Relaxed structures: Mg3Pt on amorphous HfO2

The learned potential PET-MAD made the oxide and the electrode by melting and quenching. DFT then relaxed the atoms toward forces of 0.1 eV/Å.

A periodic stack of oxide and electrode (Hf42Mg43O84Pt14), relaxed in r2SCAN:
183
Lattice="10.5 0 0 0 10.5 0 0 0 26.842" pbc="T T T"
O 0.261 10.24 0.005
O 8.965 3.232 0.136
Hf 4.006 5.881 0.222
Hf 5.624 0.323 0.275
Hf 2.392 0.426 0.423
O 1.357 2.317 0.914
O 6.897 9.307 0.931
Hf 6.939 7.131 1.077
O 0.238 7.895 1.232
O 4.109 10.038 1.464
O 9.043 0.899 1.601
O 0.59 4.823 1.569
O 3.372 4.505 1.683
O 5.56 5.853 1.666
O 3.275 7.128 1.809
Hf 10.316 9.77 2.027
O 6.138 1.21 2.093
O 1.787 10.029 2.133
O 8.616 6.612 2.337
Hf 1.898 3.459 2.539
Hf 0.105 6.406 2.659
O 6.528 7.849 2.994
Hf 3.275 8.846 3.026
Hf 6.907 9.825 2.974
O 8.845 9.04 3.2
Hf 9.074 2.047 3.344
Hf 4.205 5.618 3.287
O 2.891 1.879 3.414
Hf 4.897 1.841 3.547
O 5.343 3.821 3.532
O 0.277 3.132 3.732
O 1.283 7.802 3.708
O 10.444 0.431 3.783
O 2.307 4.955 4.042
O 5.113 10.291 4.04
O 7.789 0.789 4.211
O 8.008 3.564 4.154
Hf 8.129 7.287 4.32
O 4.119 7.421 4.264
O 9.707 5.809 4.458
O 2.423 9.862 4.794
Hf 1.395 1.203 5.091
O 6.657 6.191 5.232
O 7.273 9.047 5.166
Hf 6.377 4.052 5.357
O 5.63 2.051 5.464
O 4.44 5.028 5.538
Hf 9.104 10.236 5.503
O 9.83 1.952 5.601
Hf 9.634 4.038 5.592
O 9.749 8.258 5.569
Hf 1.302 8.382 5.641
Hf 6.035 0.005 6.012
O 2.334 2.692 5.977
Hf 2.452 4.643 6.131
Hf 4.901 7.01 6.247
O 2.551 6.941 6.469
O 4.858 8.991 6.537
O 0.565 10.301 6.481
O 7.982 4.235 6.684
O 0.554 4.757 6.815
O 7.847 0.335 6.91
Mg 7.641 5.269 8.369
Mg 4.789 9.191 8.537
Mg 0.63 0.004 8.589
Mg 2.675 7.125 8.58
Mg 7.46 0.248 8.787
Pt 5.299 6.463 8.804
Mg 0.493 4.854 9.043
Pt 1.55 2.452 9.536
Mg 3.656 4.367 9.684
Mg 3.9 1.183 9.853
Mg 7.528 7.852 10.176
Pt 2.592 9.325 10.162
Mg 9.467 2.457 10.316
Mg 0.095 7.826 10.292
Pt 9.119 10.166 10.631
Pt 8.917 5.375 10.7
Mg 6.526 4.228 10.91
Pt 2.252 6.294 11.068
Mg 4.628 7.828 11.167
Mg 1.043 0.589 11.433
Mg 6.829 1.021 11.609
Pt 4.534 2.788 11.887
Mg 1.691 3.662 11.918
Pt 6.675 8.957 12.587
Mg 4.24 0.158 12.75
Mg 4.052 5.267 12.766
Mg 2.094 8.463 12.77
Mg 9.165 3.877 12.891
Mg 7.508 6.498 12.873
Pt 9.142 1.318 12.973
Mg 0.392 6.124 12.984
Mg 9.42 9.079 13.151
Mg 6.241 2.947 13.971
Mg 3.241 2.655 14.408
Mg 5.086 8.035 14.428
Mg 0.734 0.84 14.454
Mg 7.377 0.118 14.591
Pt 0.847 3.808 14.592
Pt 0.678 8.308 15.097
Pt 4.993 0.877 15.276
Mg 2.271 6.035 15.445
Mg 9.076 2.665 15.569
Mg 9.564 5.884 15.693
Mg 2.938 9.661 15.777
Mg 6.037 5.674 16.248
Mg 10.027 9.954 16.875
Pt 4.173 7.39 16.995
Mg 5.751 9.526 16.967
Mg 1.427 2.825 17.159
Mg 5.968 2.355 17.274
Pt 7.928 4.244 17.364
Mg 1.662 7.864 17.749
Mg 3.44 5.205 18.365
Mg 9.042 1.997 18.549
Mg 10.172 4.904 18.509
Mg 6.796 5.822 19.235
Mg 4.671 8.118 19.397
O 5.823 1.653 19.46
O 8.622 0.562 20.013
Hf 4.63 3.07 20.148
O 0.317 5.33 20.37
O 6.032 9.172 20.447
O 3.267 4.769 20.538
Hf 1.494 3.625 20.705
O 5.329 6.733 20.683
O 7.912 6.725 20.691
Hf 6.758 0.487 20.793
Hf 10.329 0.207 21.037
O 3.056 2.149 20.952
O 0.209 2.175 21.321
O 1.795 10.131 21.387
O 5.663 4.169 21.566
Hf 9.561 6.168 21.645
O 10.116 8.654 21.717
Hf 6.66 7.851 21.893
Hf 4.252 5.74 22.087
O 7.464 1.821 22.194
O 5.259 0.669 22.345
O 8.967 4.337 22.265
Hf 3.307 0.656 22.424
O 2.529 6.654 22.527
Hf 1.566 8.412 22.522
O 7.408 9.691 22.667
Hf 7.142 3.671 22.808
O 1.278 3.934 22.759
O 9.899 0.525 22.968
O 8.242 7.259 23.25
O 0.179 6.575 23.318
O 5.241 7.308 23.285
O 3.298 9.25 23.271
Hf 10.176 2.655 23.383
O 3.732 4.642 23.72
Hf 9.207 9.132 23.733
Hf 6.788 0.842 24.02
O 2.918 1.729 23.959
Hf 1.731 5.407 24.149
O 5.798 2.722 24.235
O 0.761 8.995 24.208
O 7.343 4.954 24.349
O 8.3 2.514 24.397
O 10.195 4.384 24.664
Hf 9.024 6.152 24.917
Hf 4.294 8.371 24.882
O 8.35 10.425 25.036
Hf 3.925 3.058 25.066
O 5.482 10.06 25.136
O 0.246 2.044 25.318
O 2.862 6.886 25.42
O 9.353 8.051 25.518
O 2.344 4.189 25.819
Hf 7.138 3.786 25.974
O 0.487 6.12 25.966
Hf 0.897 8.15 26.126
O 2.693 9.336 26.081
Hf 9.186 1.233 26.348
O 6.96 1.637 26.316
O 5.179 4.293 26.309
O 5.322 7.363 26.398
O 3.977 1.569 26.6
Hf 0.41 3.877 26.563
O 7.892 5.75 26.619

A periodic stack of oxide and electrode (Hf42Mg43O84Pt14), relaxed in r2SCAN:
183
Lattice="10.5 0 0 0 10.5 0 0 0 25.8974" pbc="T T T"
O 0.625 0.856 0.039
O 4.685 1.122 0.049
O 6.374 8.955 0.13
O 9.024 8.207 0.219
Hf 7.301 0.264 0.367
O 6.999 2.211 0.837
Hf 2.332 7.479 0.847
O 0.934 5.722 0.868
O 3.576 9.139 0.984
O 4.58 3.509 1.29
O 2.571 1.373 1.454
O 6.753 7.069 1.711
O 9.506 3.154 1.757
O 3.995 6.632 1.804
O 8.687 10.499 1.831
Hf 0.603 1.693 1.877
Hf 5.267 8.444 1.86
Hf 4.489 1.541 2.144
Hf 9.655 8.56 2.099
O 6.038 10.383 2.15
O 1.039 8.162 2.156
O 9.166 6.555 2.347
Hf 10.385 4.919 2.443
O 6.641 4.666 2.472
Hf 7.721 3.015 2.802
O 1.283 3.391 2.812
Hf 4.587 4.892 2.821
O 0.652 0.399 3.312
O 6.118 1.92 3.541
Hf 7.373 6.376 3.579
O 3.726 0.404 3.666
O 3.872 3.076 3.707
O 5.889 8.243 3.821
O 8.527 8.691 3.757
O 8.677 4.524 3.927
Hf 7.45 10.478 3.883
O 3.114 5.461 4.134
O 8.538 1.662 4.271
O 0.645 5.484 4.267
O 3.006 8.409 4.279
O 5.699 5.62 4.551
Hf 2.013 3.647 4.698
Hf 1.934 10.215 4.701
O 0.709 8.508 5.002
Hf 4.591 1.59 5.201
Hf 2.005 6.836 5.23
O 8.441 6.69 5.298
O 5.975 10.479 5.343
Hf 4.673 8.782 5.39
O 2.577 1.95 5.603
O 0.059 3.171 5.673
Hf 9.606 4.99 5.799
Hf 9.443 8.289 5.846
O 8.513 10.106 5.77
O 5.338 3.223 6.087
Hf 9.521 1.4 6.211
O 3.505 10.268 6.2
O 0.67 0.324 6.31
Hf 4.596 5.117 6.261
O 2.545 4.761 6.411
O 3.768 7.16 6.361
O 0.271 6.577 6.612
O 8.257 4.727 7.138
Mg 6.974 10.059 7.114
Mg 6.928 3.297 7.373
Mg 2.216 0.992 7.487
Mg 7.405 6.267 8.083
Mg 4.738 7.574 8.179
Mg 2.461 4.362 8.375
Mg 0.312 7.029 8.616
Pt 7.962 1.301 8.707
Pt 5.148 5.014 8.906
Mg 4.759 2.182 9.042
Mg 9.366 9.52 9.402
Mg 10.164 2.351 9.511
Mg 6.121 9.934 9.778
Pt 2.242 2.321 9.919
Mg 7.073 3.578 10.218
Mg 2.939 6.742 10.412
Mg 0.656 4.946 10.749
Mg 2.162 10.315 10.855
Mg 5.835 6.517 11.028
Pt 0.651 7.969 11.054
Mg 3.925 3.939 11.199
Mg 8.011 0.87 11.609
Mg 8.728 7.386 11.886
Pt 6.498 8.988 12.09
Mg 9.078 3.547 12.414
Mg 5.09 0.828 12.534
Mg 1.45 2.357 12.552
Mg 3.817 8.423 12.679
Pt 3.813 5.812 12.98
Mg 0.152 9.764 13.111
Mg 1.026 6.477 13.319
Mg 6.134 4.066 13.358
Pt 2.713 0.072 13.617
Pt 8.445 5.569 13.835
Mg 6.23 7.029 13.819
Pt 9.324 1.494 13.92
Mg 7.612 9.911 14.28
Pt 2.187 4.265 14.632
Pt 6.491 1.85 14.763
Mg 3.863 2.244 14.885
Mg 10.148 4.09 15.156
Mg 4.894 9.93 15.246
Mg 1.038 1.384 15.324
Mg 8.959 7.424 15.641
Mg 1.738 8.95 15.578
Mg 3.942 6.048 15.665
Pt 9.689 9.96 15.901
Mg 7.276 4.865 16.207
Pt 6.136 7.595 16.306
Mg 8.514 1.84 16.7
Pt 3.026 0.454 16.954
Mg 5.443 1.78 17.249
Mg 2.14 3.246 17.244
Mg 7.616 9.435 17.48
Mg 4.065 8.622 17.76
Mg 0.663 10.265 17.973
Mg 5.971 6.448 18.627
O 9.051 2.53 18.925
O 1.762 2.795 19.206
O 6.869 9.928 19.249
O 5.067 2.004 19.278
Hf 8.312 4.532 19.381
Hf 3.059 1.168 19.484
O 4.783 5.057 19.607
O 4.699 7.81 19.623
Hf 7.468 1.353 19.679
O 0.84 0.375 19.93
O 1.922 6.007 20.088
O 7.421 6.221 20.051
O 10.128 4.541 20.215
Hf 0.128 2.419 20.257
O 7.133 3.329 20.528
Hf 5.424 9.56 20.577
Hf 5.099 3.456 20.713
Hf 3.668 6.389 20.701
O 3.618 10.187 20.654
O 9.593 7.693 20.771
O 9.036 1.012 21.084
Hf 10.427 9.558 21.274
O 6.347 0.794 21.411
O 3.51 2.368 21.374
Hf 0.395 6.163 21.357
O 1.46 8.162 21.587
Hf 7.843 7.203 21.834
O 3.964 4.727 22.005
O 0.821 2.402 22.148
O 6.12 8.447 22.077
O 9.008 5.592 22.37
O 8.679 9.328 22.413
O 3.837 7.203 22.644
O 6.443 5.608 22.661
O 1.405 5.104 22.791
Hf 7.688 1.091 22.898
Hf 2.538 3.252 22.893
O 0.525 10.089 23.163
O 8.984 2.66 23.374
O 6.485 2.744 23.548
Hf 2.181 8.198 23.498
Hf 7.89 4.381 23.594
O 0.176 7.301 23.672
Hf 4.71 5.638 23.758
O 7.761 7.728 23.991
Hf 5.583 8.862 24.034
O 2.363 1.536 24.086
Hf 0.202 1.658 24.089
O 3.695 9.51 24.074
O 6.496 0.124 24.201
Hf 9.549 8.912 24.27
O 3.917 3.873 24.416
O 8.9 0.401 24.693
O 0.766 3.5 24.723
Hf 0.574 5.456 24.744
O 2.498 6.56 24.834
O 5.387 7.071 24.986
O 8.964 5.391 25.091
O 6.46 4.819 25.155
Hf 5.443 2.959 25.412
O 1.481 8.926 25.361
Hf 2.687 0.225 25.613
Hf 7.404 6.729 25.729

A periodic stack of oxide and electrode (Hf42Mg43O84Pt14), relaxed in r2SCAN:
183
Lattice="10.5 0 0 0 10.5 0 0 0 25.5788" pbc="T T T"
Hf 3.009 7.229 0.131
O 0.871 0.668 0.234
O 6.097 0.751 0.169
Hf 2.863 0.109 0.354
Hf 0.923 4.405 0.433
O 9.463 5.511 0.723
Hf 6.21 9.348 0.743
O 6.82 5.182 0.94
Hf 10.271 7.419 0.851
Hf 9.59 0.925 1.105
O 7.488 7.63 1.211
O 7.79 2.284 1.309
O 10.214 3.055 1.325
O 1.471 6.27 1.433
O 4.269 6.222 1.506
O 2.665 8.81 1.459
O 9.853 9.241 1.484
O 4.937 2.849 1.71
O 4.44 0.25 1.752
O 2.508 3.869 1.782
Hf 8.455 4.152 1.827
O 7.348 10.26 2.248
O 5.263 8.458 2.331
Hf 6.077 6.611 2.401
Hf 6.152 1.421 2.475
O 2.095 0.456 2.766
Hf 3.222 2.132 2.789
O 9.873 0.71 3.048
Hf 3.081 5.446 3.035
O 9.834 7.195 3.141
Hf 3.622 9.42 3.196
Hf 8.857 9.207 3.284
O 7.105 5.022 3.409
O 9.529 4.524 3.476
O 2.713 7.494 3.804
O 4.59 0.861 4.019
O 7.459 7.792 4.024
O 3.977 3.758 4.146
O 4.877 6.122 4.078
O 6.684 2.489 4.244
O 1.622 5.155 4.404
Hf 0.825 0.522 4.458
O 1.698 2.484 4.503
Hf 8.46 6.086 4.551
Hf 0.861 7.308 4.647
O 10.479 9.148 4.668
O 7.986 10.413 4.745
O 4.784 8.851 4.931
Hf 10.439 3.655 5.036
Hf 5.862 4.351 5.036
O 2.497 10.026 5.155
Mg 6.707 9.085 5.416
O 9.998 1.662 5.577
Hf 7.875 1.597 5.746
O 10.061 6.127 5.712
Hf 3.845 7.193 5.745
O 8.567 3.738 5.831
Hf 4.268 0.197 5.97
Hf 2.83 3.686 6.028
O 7.038 5.959 6.02
O 4.14 5.239 6.276
O 1.954 7.169 6.37
O 3.724 2.018 6.5
O 0.945 4.015 6.767
O 6.099 3.666 6.922
Mg 7.859 4.605 7.501
Mg 0.65 5.984 7.456
Pt 6.476 0.028 7.646
Mg 6.961 7.33 7.686
Mg 5.164 2.243 8.017
Mg 4.996 5.128 8.082
Mg 0.592 3.026 8.49
Mg 4.544 8.764 8.579
Pt 9.207 6.738 9.021
Mg 8.283 1.516 9.113
Pt 3.076 3.706 9.168
Mg 0.96 8.167 9.501
Mg 8.035 9.124 9.561
Pt 6.648 5.943 10.032
Mg 2.421 1.209 10.2
Mg 3.669 6.396 10.343
Mg 9.035 4.515 10.406
Mg 5.58 0.329 10.561
Mg 5.161 3.792 10.724
Pt 10.269 2.201 10.805
Pt 3.104 9.113 10.769
Mg 1.417 4.385 11.127
Mg 9.02 7.254 11.639
Mg 5.698 7.962 11.647
Mg 0.115 10.286 11.685
Mg 8.001 1.745 12.153
Pt 7.895 9.569 12.254
Mg 7.246 4.934 12.643
Mg 1.684 7.66 12.623
Pt 4.669 5.606 12.787
Pt 10.44 5.542 13.013
Mg 3.344 10.352 13.091
Mg 4.933 2.704 13.433
Mg 10.313 2.969 13.455
Mg 2.451 4.709 13.954
Mg 6.62 0.28 14.201
Mg 7.256 7.705 14.243
Mg 9.725 9.204 14.315
Pt 7.365 2.934 14.516
Mg 4.114 7.684 14.463
Pt 1.903 9.179 15.007
Mg 5.581 4.957 15.176
Mg 8.794 5.208 15.185
Mg 0.71 6.834 15.382
Pt 4.472 10.392 15.63
Mg 2.091 1.466 15.702
Pt 0.773 4.053 15.891
Mg 9.24 2.38 16.302
Pt 8.735 7.727 16.476
Mg 5.603 2.105 16.625
Mg 6.765 9.569 16.987
Mg 0.104 9.567 17.087
Mg 3.072 4.198 17.155
Mg 3.369 8.538 17.184
Mg 6.528 6.658 17.328
Mg 9.993 5.687 17.79
O 0.699 9.877 18.952
O 3.543 8.069 19.107
O 3.226 4.256 19.184
O 6.505 6.193 19.248
O 0.858 6.383 19.155
O 6.639 2.619 19.445
O 9.477 4.495 19.388
O 1.083 2.545 19.508
Hf 4.576 2.782 19.775
Hf 1.113 4.485 19.945
Hf 4.214 6.165 19.858
Hf 7.617 4.511 20.025
Hf 0.561 8.129 20.056
O 9.137 8.445 20.145
O 6.291 10.062 20.199
O 3.602 1.006 20.254
Hf 4.306 9.567 20.324
Hf 0.711 0.887 20.358
Hf 7.323 7.844 20.366
O 9.268 1.081 20.688
O 5.321 4.58 20.777
Hf 7.302 1.298 20.986
O 2.717 5.749 21.141
O 5.044 7.613 21.109
O 1.894 9.326 21.183
O 8.134 6.077 21.284
O 7.582 3.368 21.739
O 5.36 2.085 21.764
O 0.54 4.538 21.881
O 0.275 7.379 22.042
O 1.617 1.638 22.113
O 7.146 8.472 22.25
O 4.407 9.867 22.354
Hf 3.622 1.295 22.626
Hf 5.93 4.162 22.755
Hf 9.636 5.787 22.798
O 7.443 0.64 22.95
O 3.767 3.673 23
Hf 2.343 5.13 23.077
Hf 1.456 8.692 23.118
Hf 5.164 8.089 23.192
O 10.282 9.99 23.176
O 3.047 7.241 23.44
O 5.715 6.097 23.628
Hf 8.412 9.344 23.595
O 8.09 4.943 23.788
Hf 0.625 1.394 23.922
O 2.262 10.407 23.857
O 0.59 5.431 24.22
O 9.109 7.409 24.344
O 5.938 3.215 24.512
O 3.95 1.422 24.588
O 9.377 2.058 24.568
O 6.696 8.38 24.559
Hf 7.347 1.751 24.669
O 1.697 3.013 24.684
Hf 7.365 6.358 24.987
O 3.013 5.166 25.079
O 1.159 8.038 25.071
O 4.365 8.742 25.124
O 8.343 10.346 25.321
Hf 3.882 3.2 25.518

A periodic stack of oxide and electrode (Hf42Mg43O84Pt14), relaxed in r2SCAN:
183
Lattice="10.5 0 0 0 10.5 0 0 0 25.9483" pbc="T T T"
Hf 5.047 4.775 0.021
O 8.73 8.59 0.013
O 4.598 0.823 0.138
O 9.332 0.6 0.237
Hf 3.02 2.211 0.247
Hf 2.646 7.636 0.229
Hf 6.943 7.589 0.595
O 1.06 1.704 0.798
O 8.648 6.24 0.922
O 6.976 0.09 1.024
O 3.689 6.115 1.016
O 2.625 9.506 1.203
O 8.856 3.268 1.309
O 0.881 6.88 1.279
O 4.061 3.558 1.454
O 5.136 8.248 1.537
O 6.245 5.763 1.686
Hf 7.091 2.096 1.771
Hf 4.75 10.238 1.775
O 0.309 9.839 1.994
Hf 8.815 9.897 2.088
O 3.204 1.369 2.223
Hf 8.117 4.963 2.381
O 7.569 8.346 2.497
O 1.575 4.193 2.712
Hf 4.691 6.493 2.825
O 5.709 1.055 2.977
O 8.432 1.108 3.045
Hf 1.874 0.029 3.112
O 6.882 3.53 3.147
Hf 1.105 6.095 3.091
Hf 3.248 3.229 3.359
O 2.797 7.079 3.482
O 9.732 4.68 3.712
O 3.833 9.918 3.682
O 4.631 4.775 3.869
O 1.578 1.776 4.044
O 7.638 6.115 4.039
O 9.121 9.4 4.209
O 5.291 7.69 4.374
O 10.485 6.946 4.52
Hf 7.323 8.123 4.486
Hf 0.458 3.336 4.661
O 1.567 9.3 4.829
Hf 5.151 0.633 4.989
O 4.274 2.444 4.974
O 2.176 4.35 5.13
Hf 8.429 0.725 5.183
Hf 5.952 3.744 5.159
Hf 3.445 8.381 5.17
O 6.741 9.89 5.201
O 6.748 1.914 5.37
O 9.632 2.204 5.476
Hf 8.988 5.667 5.586
Hf 10.385 8.613 5.823
O 7.511 4.495 6.173
O 8.431 7.546 6.19
O 4.176 9.859 6.292
O 10.484 4.561 6.401
O 3.341 6.869 6.417
O 9.53 10.222 6.659
Hf 1.849 5.553 6.787
O 0.646 7.297 7.151
Mg 4.622 6.282 7.882
Mg 4.96 9.837 8.129
Mg 7.239 4.102 8.169
Mg 4.246 3.237 8.278
Mg 9.189 0.698 8.369
Mg 7.726 7.25 8.378
Mg 10.274 3.909 8.468
Pt 6.396 1.585 8.6
Pt 2.192 4.636 9.22
Mg 0.379 6.889 9.152
Pt 5.598 7.844 9.731
Pt 8.853 5.389 10.101
Mg 7.108 9.992 10.091
Mg 1.5 2.059 10.248
Mg 3.34 6.642 10.485
Mg 8.051 2.626 10.649
Pt 9.516 0.274 10.916
Mg 5.054 1.655 10.87
Mg 6.391 5.652 11.224
Mg 8.821 7.86 11.326
Mg 0.838 5.233 11.629
Mg 4.016 9.301 11.672
Mg 0.995 9.395 11.935
Mg 3.654 3.877 11.994
Pt 6.377 8.336 12.276
Pt 2.737 1.156 12.435
Pt 6.357 3.259 12.693
Pt 2.487 7.254 12.843
Mg 8.698 4.732 12.859
Mg 7.793 0.056 12.985
Mg 10.443 1.655 13.007
Mg 4.867 1.545 14.115
Mg 4.74 7.329 14.249
Mg 7.88 7.835 14.27
Mg 2.583 9.582 14.307
Mg 0.383 7.056 14.404
Pt 10.05 9.566 14.39
Mg 2.574 5.21 14.618
Mg 8.105 2.586 14.796
Pt 0.005 4.069 14.79
Mg 2.024 2.177 14.891
Mg 5.865 4.674 14.939
Mg 5.913 9.679 15.876
Mg 8.825 5.468 16.333
Pt 3.576 0.452 16.436
Pt 6.543 7.109 16.4
Mg 0.948 10.258 16.519
Pt 4.049 5.703 16.834
Mg 8.985 8.454 16.836
Mg 3.966 3.091 16.936
Mg 3.483 8.316 17.237
Mg 1.302 5.277 17.284
Mg 10.215 2.697 17.435
Mg 6.284 5.007 18.108
Mg 2.201 1.277 18.62
Mg 4.872 0.283 18.724
O 8.914 1.706 18.678
O 9.809 8.877 18.698
Mg 6.361 7.869 18.826
Hf 3.572 6.02 19.365
O 3.345 8.045 19.396
Hf 10.007 0.189 19.451
O 1.323 5.749 19.498
O 5.558 1.84 19.73
O 7.286 4.172 19.694
Hf 10.108 7.077 19.713
O 5.6 6.2 19.865
Hf 7.445 2.244 19.954
O 5.702 9.352 20.058
O 7.946 7.663 20.235
O 3.302 0.47 20.271
O 3.293 4.189 20.338
Hf 1.258 3.988 20.594
O 8.267 0.196 20.657
O 9.321 5.637 20.951
Hf 7.246 5.752 21.041
Hf 3.765 9.092 21.035
Hf 4.125 2.428 21.112
O 0.604 7.903 21.143
O 0.328 0.587 21.318
Hf 7.148 9.094 21.52
O 7.533 2.204 21.948
O 10.163 3.181 21.915
O 2.284 2.873 22.219
O 3.478 7.247 22.183
O 5.274 3.477 22.284
O 1.276 5.322 22.369
O 6.705 7.221 22.39
Hf 9.256 1.266 22.464
O 2.276 9.447 22.509
O 5.265 9.26 22.569
O 3.961 1.063 22.698
Hf 1.853 0.875 22.755
O 7.647 4.715 22.849
Hf 9.651 4.931 22.916
Hf 1.465 7.536 22.9
O 8.333 9.939 23.087
O 9.952 6.912 23.511
Hf 6.627 2.992 23.694
Hf 5.143 7.319 23.664
Hf 2.577 4.468 23.78
O 0.211 0.908 24.006
O 6.296 1.012 24.151
O 4.212 5.588 24.179
Hf 4.547 10.413 24.227
O 8.621 2.294 24.25
O 1.79 6.258 24.732
O 3.776 8.465 24.741
O 2.529 0.566 24.77
O 4.083 3.274 24.788
O 9.848 4.739 24.966
O 0.947 8.52 25.034
O 6.274 8.927 24.966
Hf 7.769 10.321 24.982
O 1.542 3.379 25.065
O 6.261 6.329 25.149
Hf 10.122 6.784 25.533
Hf 10.049 2.774 25.689
O 6.524 3.337 25.881
Hf 0.814 10.374 25.875

A periodic stack of oxide and electrode (Hf42Mg43O84Pt14), relaxed in r2SCAN:
183
Lattice="10.5 0 0 0 10.5 0 0 0 25.6273" pbc="T T T"
Hf 1.253 1.114 0.245
Hf 4.936 10.153 0.335
Hf 2.331 4.215 0.481
O 7.91 5.121 0.615
Hf 8.013 0.899 0.727
O 5.979 1.681 0.726
Hf 0.045 8.301 0.692
O 0.202 4.346 0.753
O 9.919 1.613 0.941
O 1.335 9.863 1.206
O 9.05 9.578 1.255
O 6.987 7.195 1.733
O 1.629 7.468 1.681
O 1.837 2.438 1.76
O 5.783 4.336 1.914
O 4.218 9.181 1.991
O 6.753 10.149 2.049
O 7.917 2.593 2.142
O 2.478 5.185 2.127
O 9.748 7.256 2.274
Hf 9.99 2.997 2.512
Hf 7.455 5.356 2.62
O 4.217 1.173 2.763
Hf 5.839 2.539 2.778
Hf 8.148 8.523 2.815
Hf 2.385 8.961 2.852
Hf 0.878 6.041 3.059
O 9.374 4.807 3.181
Hf 5.361 10.121 3.515
O 1.621 0.234 3.673
Hf 2.517 2.187 3.685
O 1.114 3.741 3.841
O 9.533 1.815 4.084
O 4.239 3.228 4.078
O 7.92 6.696 4.148
O 1.602 7.633 4.209
O 6.443 1.225 4.282
O 6.893 3.951 4.268
O 9.283 9.411 4.324
O 6.683 8.874 4.425
O 3.889 9.13 4.525
O 5.225 6.169 5.032
Hf 0.139 0.362 5.061
O 0.432 5.788 5.241
Hf 7.803 2.268 5.412
Hf 8.895 5.681 5.537
O 1.462 1.952 5.607
Hf 5.071 4.283 5.554
Hf 4.754 7.874 5.794
O 9.209 3.666 6.029
Hf 7.995 9.161 5.996
Hf 1.173 3.964 6.09
O 3.13 4.392 6.224
O 8.622 0.554 6.272
O 9.234 7.595 6.409
O 0.917 9.551 6.396
Hf 1.084 7.485 6.48
O 6.219 2.886 6.559
O 3.103 7.351 6.749
O 6.13 8.867 6.887
Mg 8.985 3.922 8.043
Mg 3.274 5.654 7.967
Mg 1.682 10.187 8.139
Mg 5.599 2.761 8.437
Pt 0.678 5.285 8.422
Mg 8.999 7.088 8.39
Mg 5.727 9.418 8.734
Pt 3.805 0.858 9.291
Mg 2.272 3.15 9.318
Mg 6.771 5.417 9.329
Pt 0.834 7.97 9.452
Pt 7.766 2.804 10.069
Pt 4.436 4.512 10.222
Pt 7.292 7.942 10.286
Mg 9.376 9.659 10.281
Mg 2.86 9.311 10.624
Mg 5.96 1.084 10.682
Mg 10.125 3.535 10.661
Mg 4.823 7.022 10.697
Mg 2.112 5.978 10.804
Mg 9.645 6.751 11.242
Mg 3.601 2.383 11.797
Mg 6.467 3.686 12.104
Mg 5.772 9.264 12.252
Pt 1.49 3.942 12.38
Mg 8.215 1.142 12.451
Mg 7.023 6.693 12.533
Mg 0.793 8.768 12.668
Pt 3.373 7.863 12.862
Pt 8.622 9.016 12.879
Mg 4.127 5.197 12.978
Mg 0.648 1.496 13.15
Pt 5.624 1.288 13.327
Mg 3.334 10.403 13.531
Mg 9.456 4.176 13.631
Mg 1.466 6.155 14.009
Pt 6.635 5.021 14.425
Mg 8.968 6.999 14.573
Mg 2.05 3.387 14.832
Mg 6.905 10.038 14.864
Mg 5.203 7.257 15.016
Mg 7.187 2.57 15.124
Mg 9.833 9.959 15.122
Pt 1.743 0.842 15.529
Mg 2.331 8.64 15.53
Mg 4.361 1.311 15.747
Pt 10.485 5.005 15.908
Mg 10.069 2.404 16.299
Mg 4.833 4.372 16.302
Pt 7.622 8.189 16.625
Mg 7.893 5.423 16.747
Mg 2.22 5.787 17.2
Mg 10.21 7.347 17.211
Mg 2.286 2.674 17.658
Mg 4.983 8.752 17.746
Mg 0.755 10.415 17.725
Mg 7.961 0.146 17.763
O 7.626 5.415 18.73
O 0.939 6.506 18.712
O 7.153 1.759 19.043
O 4.648 10.334 18.976
O 9.633 3.606 19.346
Hf 7.523 7.396 19.262
O 5.497 7.648 19.266
O 2.611 1.969 19.498
Hf 7.692 3.601 19.634
O 7.702 9.675 19.631
O 1.086 10.054 19.629
Hf 0.686 4.706 19.734
O 9.48 8.002 19.995
Hf 1.109 7.997 20.134
Hf 3.054 0.137 20.237
Hf 6.131 0.441 20.211
O 3.08 8.469 20.214
Hf 3.862 3.357 20.402
O 5.712 4.075 20.43
O 2.724 5.04 20.507
O 4.645 1.511 21.041
O 6.779 6.594 21.125
Hf 4.763 7.556 21.141
Hf 9.198 9.798 21.137
O 0.773 6.414 21.444
O 0.804 3.71 21.576
O 5.481 9.35 21.561
O 7.858 3.539 21.676
O 9.852 1.127 21.841
O 7.429 0.504 21.867
O 0.503 8.92 21.976
O 2.549 0.495 22.268
Hf 6.412 4.991 22.27
O 3.122 3.221 22.365
O 4.45 5.742 22.395
Hf 2.041 5.103 22.5
O 8.491 8.65 22.622
Hf 0.989 1.991 22.682
O 3.147 7.875 22.683
Hf 8.265 2.016 23.059
Hf 10.143 7.4 23.117
Hf 6.666 9.583 23.312
O 5.744 3.287 23.526
O 5.98 7.589 23.499
O 0.203 5.49 23.645
O 9.965 2.873 23.718
O 7.782 5.463 23.734
Hf 2.324 9.488 23.711
O 5.257 0.431 23.911
Hf 4.039 2.128 23.869
O 0.739 0.315 24.124
Hf 4.141 6.876 24.216
O 8.02 0.435 24.372
O 0.971 8.139 24.442
O 1.899 2.67 24.492
O 2.677 5.489 24.508
Hf 9.382 4.507 24.824
O 7.928 2.912 24.962
O 9.167 7.317 25.023
O 3.757 8.665 25.032
O 3.197 0.588 25.194
O 5.492 5.762 25.258
Hf 7.159 6.993 25.279
O 6.531 9.046 25.354
Hf 6.172 3.82 25.546
O 4.119 3.306 25.555
